Relaxed structures: P-3m1 CaMg2N2(0001) on F-43m AgI(111)B

7 cells of CaMg2N2(0001) on 4 of AgI(111)B, with [41-50] along [10-1]; the film is strained by −1.2% and −1.2% in the plane and +0.9% along its normal. The learned potential PET-MAD placed the film on the substrate, for up to three pairs of terminations. DFT then relaxed up to 6 Å on each side of the interface, with the rest of the substrate held and the rest of the film rigid, and the same atoms of each slab alone.

The interface (24 Ag, 21 Ca, 24 I, 42 Mg and 42 N atoms), relaxed in r2SCAN+rVV10:
153
Lattice="9.2098 0 0 -4.6049 7.9759 0 0 0 51.84" pbc="T T F"
I 6.871 2.303 6.596
I 0.183 6.131 6.575
I 4.416 6.168 6.597
I 2.266 2.482 6.65
Ag 4.435 0.828 7.134
Ag 0.077 0.861 7.253
Ag -2.313 5.095 7.287
Ag 2.315 1.248 9.191
Ag 6.909 1.225 9.209
Ag -0.002 5.237 9.227
Ag 4.601 5.226 9.222
I 0 2.659 10.33
I 4.605 2.659 10.33
I -2.302 6.647 10.33
I 2.302 6.647 10.33
Ag 0 2.659 13.15
Ag 4.605 2.659 13.15
Ag -2.302 6.647 13.15
Ag 2.302 6.647 13.15
I 0 0 14.09
I 4.605 0 14.09
I -2.302 3.988 14.09
I 2.302 3.988 14.09
Ag 0 0 16.91
Ag 4.605 0 16.91
Ag -2.302 3.988 16.91
Ag 2.302 3.988 16.91
I 2.302 1.329 17.85
I 6.907 1.329 17.85
I 0 5.317 17.85
I 4.605 5.317 17.85
Ag 2.302 1.329 20.67
Ag 6.907 1.329 20.67
Ag 0 5.317 20.67
Ag 4.605 5.317 20.67
I -0.016 2.639 21.54
I 2.308 6.681 21.577
I 4.634 2.639 21.664
I -2.3 6.639 21.664
Ag -0.133 2.397 24.352
Ag 2.386 7.1 24.39
I 2.188 4.143 24.543
Ag -2.268 6.459 24.471
Ag 4.612 2.594 24.584
I 6.978 3.844 25.549
I -0.045 7.908 25.533
I -4.464 7.905 25.629
Ag 2.955 3.335 26.926
Mg -0.96 4.016 28.642
Mg -0.288 7.443 28.625
Mg 7.614 0.593 28.686
Mg 1.585 1.615 28.656
Mg 5.124 2.847 28.661
Mg 2.294 5.294 28.681
Mg -3.586 6.287 28.674
N 3.017 3.23 29.032
N 5.648 0.966 29.345
N -0.302 2.12 29.334
N 0.352 5.54 29.319
N -2.264 7.794 29.331
N 6.294 4.403 29.365
N 3.661 6.68 29.358
Ca 0.358 0.203 30.918
Ca 3.674 1.312 30.87
Ca 6.961 2.497 30.909
Ca 0.975 3.639 30.88
Ca 4.348 4.8 30.892
Ca -1.602 5.915 30.863
Ca 1.674 7.074 30.909
N 7.604 0.595 32.541
N 1.687 1.737 32.496
N 4.966 2.879 32.503
N -0.939 4.01 32.521
N 2.339 5.144 32.498
N -3.587 6.29 32.525
N -0.289 7.44 32.52
Mg 5.628 0.983 33.083
Mg -0.286 2.113 33.085
Mg 2.997 3.252 33.069
Mg 6.293 4.396 33.073
Mg 0.365 5.535 33.074
Mg 3.65 6.668 33.083
Mg -2.262 7.809 33.073
Mg 7.603 0.595 34.792
Mg 1.683 1.735 34.792
Mg 4.972 2.874 34.792
Mg -0.949 4.014 34.792
Mg 2.341 5.153 34.792
Mg -3.58 6.292 34.792
Mg -0.291 7.432 34.792
N 5.63 0.975 35.358
N -0.291 2.114 35.358
N 2.998 3.254 35.358
N 6.288 4.393 35.358
N 0.367 5.533 35.358
N 3.656 6.672 35.358
N -2.264 7.811 35.358
Ca 0.367 0.215 36.986
Ca 3.656 1.355 36.986
Ca 6.946 2.494 36.986
Ca 1.025 3.633 36.986
Ca 4.314 4.773 36.986
Ca -1.606 5.912 36.986
Ca 1.683 7.052 36.986
N 7.604 0.595 38.613
N 1.683 1.735 38.613
N 4.973 2.874 38.613
N -0.948 4.014 38.613
N 2.341 5.153 38.613
N -3.579 6.292 38.613
N -0.29 7.432 38.613
Mg 5.63 0.975 39.178
Mg -0.29 2.114 39.178
Mg 2.999 3.254 39.178
Mg 6.288 4.393 39.178
Mg 0.368 5.533 39.178
Mg 3.657 6.672 39.178
Mg -2.264 7.811 39.178
Mg 7.604 0.595 40.885
Mg 1.683 1.735 40.885
Mg 4.973 2.874 40.885
Mg -0.948 4.013 40.885
Mg 2.341 5.153 40.885
Mg -3.579 6.292 40.885
Mg -0.29 7.432 40.885
N 5.631 0.975 41.435
N -0.29 2.114 41.435
N 3 3.254 41.435
N 6.289 4.393 41.435
N 0.368 5.533 41.435
N 3.657 6.672 41.435
N -2.263 7.811 41.435
Ca 0.368 0.221 43.072
Ca 3.657 1.361 43.072
Ca 6.946 2.5 43.072
Ca 1.026 3.639 43.072
Ca 4.315 4.779 43.072
Ca -1.606 5.918 43.072
Ca 1.684 7.058 43.072
N 7.606 0.594 44.679
N 1.686 1.733 44.679
N 4.975 2.873 44.679
N -0.946 4.012 44.679
N 2.344 5.152 44.679
N -3.577 6.291 44.679
N -0.288 7.43 44.679
Mg 5.632 0.973 45.283
Mg -0.289 2.112 45.283
Mg 3 3.252 45.283
Mg 6.29 4.391 45.283
Mg 0.369 5.531 45.283
Mg 3.658 6.67 45.283
Mg -2.262 7.809 45.283

The strained slab of P-3m1 CaMg2N2(0001) alone (21 Ca, 42 Mg and 42 N atoms), relaxed in r2SCAN+rVV10:
105
Lattice="9.2098 0 0 -4.6049 7.9759 0 0 0 30.24" pbc="T T F"
Mg 7.599 0.595 6.82
Mg 1.679 1.734 6.82
Mg 4.968 2.874 6.82
Mg -0.953 4.013 6.82
Mg 2.336 5.153 6.82
Mg -3.584 6.292 6.82
Mg -0.295 7.431 6.82
N 5.626 0.975 7.434
N -0.295 2.114 7.434
N 2.994 3.254 7.434
N 6.283 4.393 7.434
N 0.363 5.532 7.434
N 3.652 6.672 7.434
N -2.269 7.811 7.434
Ca 0.364 0.216 9.027
Ca 3.653 1.355 9.027
Ca 6.942 2.494 9.027
Ca 1.021 3.634 9.027
Ca 4.311 4.773 9.027
Ca -1.61 5.913 9.028
Ca 1.679 7.052 9.028
N 7.6 0.596 10.649
N 1.679 1.735 10.649
N 4.969 2.875 10.648
N -0.952 4.014 10.649
N 2.337 5.154 10.649
N -3.583 6.293 10.649
N -0.294 7.432 10.649
Mg 5.627 0.976 11.215
Mg -0.294 2.115 11.214
Mg 2.995 3.254 11.215
Mg 6.284 4.394 11.215
Mg 0.364 5.533 11.215
Mg 3.653 6.673 11.215
Mg -2.268 7.812 11.215
Mg 7.6 0.596 12.926
Mg 1.68 1.735 12.926
Mg 4.969 2.875 12.926
Mg -0.952 4.014 12.926
Mg 2.338 5.154 12.926
Mg -3.583 6.293 12.926
Mg -0.294 7.432 12.926
N 5.627 0.975 13.492
N -0.294 2.115 13.492
N 2.995 3.254 13.492
N 6.285 4.394 13.492
N 0.364 5.533 13.492
N 3.653 6.673 13.492
N -2.267 7.812 13.492
Ca 0.364 0.216 15.12
Ca 3.653 1.355 15.12
Ca 6.942 2.494 15.12
Ca 1.022 3.634 15.12
Ca 4.311 4.773 15.12
Ca -1.609 5.913 15.12
Ca 1.68 7.052 15.12
N 7.601 0.596 16.747
N 1.68 1.735 16.747
N 4.969 2.875 16.747
N -0.951 4.014 16.747
N 2.338 5.154 16.747
N -3.583 6.293 16.747
N -0.293 7.432 16.747
Mg 5.627 0.976 17.312
Mg -0.293 2.115 17.312
Mg 2.996 3.254 17.312
Mg 6.285 4.394 17.312
Mg 0.365 5.533 17.312
Mg 3.654 6.673 17.312
Mg -2.267 7.812 17.312
Mg 7.601 0.596 19.019
Mg 1.68 1.735 19.019
Mg 4.97 2.875 19.019
Mg -0.951 4.014 19.019
Mg 2.338 5.154 19.019
Mg -3.582 6.293 19.019
Mg -0.293 7.432 19.019
N 5.628 0.975 19.569
N -0.293 2.115 19.569
N 2.997 3.254 19.569
N 6.286 4.394 19.569
N 0.365 5.533 19.569
N 3.654 6.673 19.569
N -2.266 7.812 19.569
Ca 0.365 0.222 21.207
Ca 3.654 1.361 21.207
Ca 6.943 2.5 21.207
Ca 1.023 3.64 21.207
Ca 4.312 4.779 21.207
Ca -1.609 5.919 21.207
Ca 1.681 7.058 21.207
N 7.603 0.594 22.813
N 1.683 1.734 22.813
N 4.972 2.873 22.813
N -0.949 4.013 22.813
N 2.34 5.152 22.813
N -3.58 6.292 22.813
N -0.291 7.431 22.813
Mg 5.629 0.974 23.417
Mg -0.292 2.113 23.417
Mg 2.997 3.252 23.417
Mg 6.287 4.392 23.417
Mg 0.366 5.531 23.417
Mg 3.655 6.671 23.417
Mg -2.266 7.81 23.417

The interface (24 Ag, 21 Ca, 24 I, 42 Mg and 42 N atoms), relaxed in r2SCAN+rVV10:
153
Lattice="9.2098 0 0 -4.6049 7.9759 0 0 0 56" pbc="T T F"
I -0.643 5.517 7.485
Ag 0.673 6.465 9.51
I 4.343 3.418 11.241
I -0.057 3.746 11.343
I -2.132 7.249 11.261
I 2.329 7.586 11.31
Ag 1.876 1.879 11.736
Ag 6.828 2.365 11.96
Ag 4.642 6.099 12.006
Ag 0 2.659 14.018
Ag 4.605 2.659 14.018
Ag -2.302 6.647 14.018
Ag 2.302 6.647 14.018
I 0 0 14.958
I 4.605 0 14.958
I -2.302 3.988 14.958
I 2.302 3.988 14.958
Ag 0 0 17.778
Ag 4.605 0 17.778
Ag -2.302 3.988 17.778
Ag 2.302 3.988 17.778
I 2.302 1.329 18.718
I 6.907 1.329 18.718
I 0 5.317 18.718
I 4.605 5.317 18.718
Ag 2.302 1.329 21.537
Ag 6.907 1.329 21.537
Ag 0 5.317 21.537
Ag 4.605 5.317 21.537
I 0 2.659 22.477
I 4.605 2.659 22.477
I -2.302 6.647 22.477
I 2.302 6.647 22.477
Ag -0.33 2.702 25.297
Ag 2.272 6.327 25.304
Ag -2.189 6.708 25.31
Ag 4.649 2.615 25.362
I 4.535 7.922 25.889
I 2.154 3.732 26.235
I 0.135 7.876 26.278
I 6.796 4.128 26.36
Ag 4.453 7.916 28.72
Ag 1.401 4.812 28.892
Ag -0.575 6.649 28.985
I 2.41 1.042 29.269
I 6.813 1.542 29.282
I 4.268 5.155 29.336
Ag -1.091 4.062 29.792
Mg 5.91 4.306 31.848
Mg 0.149 5.483 31.798
Mg 5.382 0.879 31.856
Mg -0.585 1.925 31.871
Mg 2.717 3.119 31.867
Mg 3.411 6.532 31.888
Mg -2.538 7.731 31.873
N -1.254 3.901 32.423
N 4.678 2.754 32.628
N 2.064 5.026 32.624
N -0.552 7.334 32.603
N 7.331 0.444 32.692
N 1.373 1.631 32.685
N 5.371 6.198 32.68
Ca 0.09 0.094 34.146
Ca 3.373 1.246 34.126
Ca 6.642 2.363 34.122
Ca 0.74 3.522 34.096
Ca 4.029 4.653 34.148
Ca -1.885 5.806 34.085
Ca 1.405 6.935 34.122
N 5.346 0.86 35.81
N -0.58 2.007 35.807
N 2.717 3.142 35.812
N 6.009 4.27 35.796
N 0.08 5.413 35.795
N 3.374 6.549 35.827
N -2.543 7.697 35.816
Mg 7.317 0.477 36.336
Mg 1.397 1.624 36.331
Mg 4.687 2.755 36.343
Mg -1.235 3.898 36.339
Mg 2.05 5.034 36.34
Mg 5.354 6.172 36.334
Mg -0.576 7.313 36.335
Mg 5.346 0.859 38.067
Mg -0.575 1.999 38.067
Mg 2.714 3.138 38.067
Mg 6.004 4.277 38.067
Mg 0.083 5.417 38.067
Mg 3.372 6.556 38.067
Mg -2.549 7.696 38.067
N 7.319 0.479 38.633
N 1.398 1.619 38.633
N 4.688 2.758 38.633
N -1.233 3.898 38.633
N 2.056 5.037 38.633
N 5.345 6.176 38.633
N -0.575 7.316 38.633
Ca 0.083 0.099 40.26
Ca 3.372 1.239 40.26
Ca 6.661 2.378 40.26
Ca 0.74 3.518 40.26
Ca 4.029 4.657 40.26
Ca -1.891 5.796 40.26
Ca 1.398 6.936 40.26
N 5.346 0.859 41.888
N -0.575 1.998 41.888
N 2.714 3.138 41.888
N 6.004 4.277 41.888
N 0.083 5.417 41.888
N 3.372 6.556 41.888
N -2.548 7.695 41.888
Mg 7.319 0.479 42.453
Mg 1.399 1.618 42.453
Mg 4.688 2.758 42.453
Mg -1.233 3.897 42.453
Mg 2.057 5.037 42.453
Mg 5.346 6.176 42.453
Mg -0.575 7.316 42.453
Mg 5.346 0.859 44.16
Mg -0.575 1.998 44.16
Mg 2.714 3.137 44.16
Mg 6.004 4.277 44.16
Mg 0.083 5.416 44.16
Mg 3.372 6.556 44.16
Mg -2.548 7.695 44.16
N 7.319 0.478 44.71
N 1.399 1.618 44.71
N 4.688 2.757 44.71
N -1.232 3.897 44.71
N 2.057 5.036 44.71
N 5.346 6.175 44.71
N -0.575 7.315 44.71
Ca 0.088 0.102 46.347
Ca 3.377 1.241 46.347
Ca 6.666 2.381 46.347
Ca 0.746 3.52 46.347
Ca 4.035 4.659 46.347
Ca -1.886 5.799 46.347
Ca 1.404 6.938 46.347
N 5.346 0.856 47.954
N -0.575 1.995 47.954
N 2.714 3.135 47.954
N 6.004 4.274 47.954
N 0.083 5.414 47.954
N 3.372 6.553 47.954
N -2.548 7.693 47.954
Mg 7.318 0.477 48.558
Mg 1.398 1.616 48.558
Mg 4.687 2.756 48.558
Mg -1.234 3.895 48.558
Mg 2.055 5.035 48.558
Mg 5.345 6.174 48.558
Mg -0.576 7.313 48.558
